Relaxed crystal structures

Nd2V2O4(SeO3)4·H2O (C2/c), relaxed in r2SCAN:
{"group": "C2/c", "cell": {"a": 24.962, "b": 6.962, "c": 8.295, "beta": 91.79}, "sites": [["Nd", "8f", 0.2191, 0.0733, 0.2973], ["V", "8f", 0.0502, 0.2791, 0.1948], ["H", "8f", 0.018, 0.1573, 0.8288], ["Se", "8f", 0.1031, 0.0867, 0.5216], ["Se", "8f", 0.1751, 0.4322, 0.9453], ["O", "4e", 0, 0.9248, 0.25], ["O", "8f", 0.0168, 0.2875, 0.3884], ["O", "8f", 0.0753, 0.4861, 0.1734], ["O", "8f", 0.0767, 0.1429, 0.0113], ["O", "8f", 0.1082, 0.1318, 0.3168], ["O", "8f", 0.1685, 0.0349, 0.548], ["O", "8f", 0.1975, 0.3494, 0.1263], ["O", "8f", 0.1974, 0.2712, 0.8083], ["O", "8f", 0.2267, 0.4024, 0.4285]]}

V2O5 (P4/n), relaxed in PBE0:
{"group": "P4/n", "origin": 2, "cell": {"a": 6.348, "c": 4.843}, "sites": [["V", "2b", 0.25, 0.75, 0.5], ["V", "2c", 0.25, 0.25, 0.7944], ["O", "2c", 0.25, 0.25, 0.1146], ["O", "8g", 0.2728, 0.5337, 0.7013]]}

V2O5 (Pmmn), relaxed in PBE0:
{"group": "Pmmn", "origin": 2, "cell": {"a": 11.306, "b": 3.547, "c": 4.812}, "sites": [["V", "4f", 0.1009, 0.25, 0.8911], ["O", "4f", 0.1051, 0.25, 0.5696], ["O", "4f", 0.9317, 0.25, 0.0096], ["O", "2a", 0.25, 0.25, 0.0006]]}

V2O5 (C2), relaxed in r2SCAN:
{"group": "I2", "cell": {"a": 15.017, "b": 3.608, "c": 14.987, "beta": 90.22}, "sites": [["V", "2a", 0, 0.05, 0], ["V", "2b", 0.5, 0.2328, 0], ["V", "4c", 0.1112, -0.0365, 0.2119], ["V", "4c", 0.7879, 0.0085, 0.1101], ["V", "4c", 0.3282, 0.9502, 0.1164], ["V", "4c", 0.8839, 0.0207, 0.3268], ["O", "2a", 0, 0.492, 0], ["O", "4c", 0.052, 0.9824, 0.1143], ["O", "4c", 0.8852, 0.9952, 0.0521], ["O", "4c", 0.2156, -0.0029, 0.1774], ["O", "4c", 0.822, 0.972, 0.2156], ["O", "4c", 0.9804, 0.017, 0.2818], ["O", "4c", 0.7177, 0.9539, 0.9804], ["O", "4c", 0.1601, 0.9863, 0.3508], ["O", "4c", 0.6484, -0.0164, 0.16], ["O", "4c", 0.3932, -0.0036, 0.2557], ["O", "4c", 0.7444, 0.9734, 0.3939], ["O", "4c", 0.4459, 0.9875, 0.0806], ["O", "4c", 0.9204, -0.0176, 0.4461]]}

V2O5 (Pnma), no spin, relaxed in r2SCAN:
{"group": "Pnma", "cell": {"a": 7.952, "b": 6.456, "c": 7.517}, "sites": [["V", "4c", 0.1745, 0.25, 0.2347], ["V", "4c", 0.8807, 0.25, 0.8817], ["O", "4c", 0.7112, 0.25, 0.0221], ["O", "4c", 0.0537, 0.25, 0.0112], ["O", "8d", 0.1232, 0.5314, 0.2473], ["O", "4c", 0.3608, 0.25, 0.1636]]}

V2O5 (P4), no spin, relaxed in r2SCAN:
{"group": "P4", "cell": {"a": 6.423, "c": 4.34}, "sites": [["V", "1a", 0, 0, 0.82], ["V", "1b", 0.5, 0.5, 0.375], ["V", "2c", 0, 0.5, 0.5038], ["O", "1a", 0, 0, 0.1845], ["O", "1b", 0.5, 0.5, 0.7385], ["O", "4d", 0.2832, 0.0254, 0.7273], ["O", "4d", 0.7836, 0.5252, 0.2781]]}

V2O5 (P-4m2), no spin, relaxed in r2SCAN:
{"group": "P-4m2", "cell": {"a": 6.428, "c": 4.257}, "sites": [["V", "1a", 0, 0, 0], ["V", "1c", 0.5, 0.5, 0.5], ["V", "2g", 0, 0.5, 0.1602], ["O", "2g", 0, 0.5, 0.7884], ["O", "4j", 0.2141, 0, 0.7627], ["O", "4k", 0.2826, 0.5, 0.269]]}
